Relaxed crystal structures

Sc4FeAl3 (P4/mmm), relaxed in r2SCAN:
{"group": "P4/mmm", "cell": {"a": 4.694, "c": 6.763}, "sites": [["Sc", "4i", 0, 0.5, 0.2378], ["Fe", "1a", 0, 0, 0], ["Al", "1c", 0.5, 0.5, 0], ["Al", "1b", 0, 0, 0.5], ["Al", "1d", 0.5, 0.5, 0.5]]}

Ca2Sc2FeAl3 (P4/mmm), relaxed in r2SCAN:
{"group": "P4/mmm", "cell": {"a": 3.47, "c": 14.438}, "sites": [["Ca", "2g", 0, 0, 0.1335], ["Sc", "2g", 0, 0, 0.3864], ["Fe", "1c", 0.5, 0.5, 0], ["Al", "1d", 0.5, 0.5, 0.5], ["Al", "2h", 0.5, 0.5, 0.2766]]}

Y2ScFeGe3 (C2/m), relaxed in r2SCAN:
{"group": "C2/m", "cell": {"a": 10.525, "b": 4.189, "c": 13.569, "beta": 110.11}, "sites": [["Y", "4i", 0.0255, 0, 0.3758], ["Sc", "4i", 0.0921, 0, 0.9223], ["Y", "4i", 0.2481, 0, 0.2199], ["Fe", "4i", 0.2582, 0, 0.5943], ["Ge", "4i", 0.3588, 0, 0.4524], ["Ge", "4i", 0.3699, 0, 0.9332], ["Ge", "4i", 0.4553, 0, 0.7686]]}
